Relaxed crystal structures

Ta5Mn4Ru (P4/mmm), relaxed in r2SCAN:
{"group": "P4/mmm", "cell": {"a": 3.064, "c": 15.372}, "sites": [["Ta", "1a", 0, 0, 0], ["Ta", "2g", 0, 0, 0.1966], ["Ta", "2g", 0, 0, 0.3929], ["Mn", "2h", 0.5, 0.5, 0.099], ["Mn", "2h", 0.5, 0.5, 0.2977], ["Ru", "1d", 0.5, 0.5, 0.5]]}

W5Mn4Ru (P4/mmm), relaxed in r2SCAN:
{"group": "P4/mmm", "cell": {"a": 2.912, "c": 16.688}, "sites": [["W", "1a", 0, 0, 0], ["W", "2g", 0, 0, 0.1928], ["W", "2g", 0, 0, 0.3936], ["Mn", "2h", 0.5, 0.5, 0.097], ["Mn", "2h", 0.5, 0.5, 0.2893], ["Ru", "1d", 0.5, 0.5, 0.5]]}
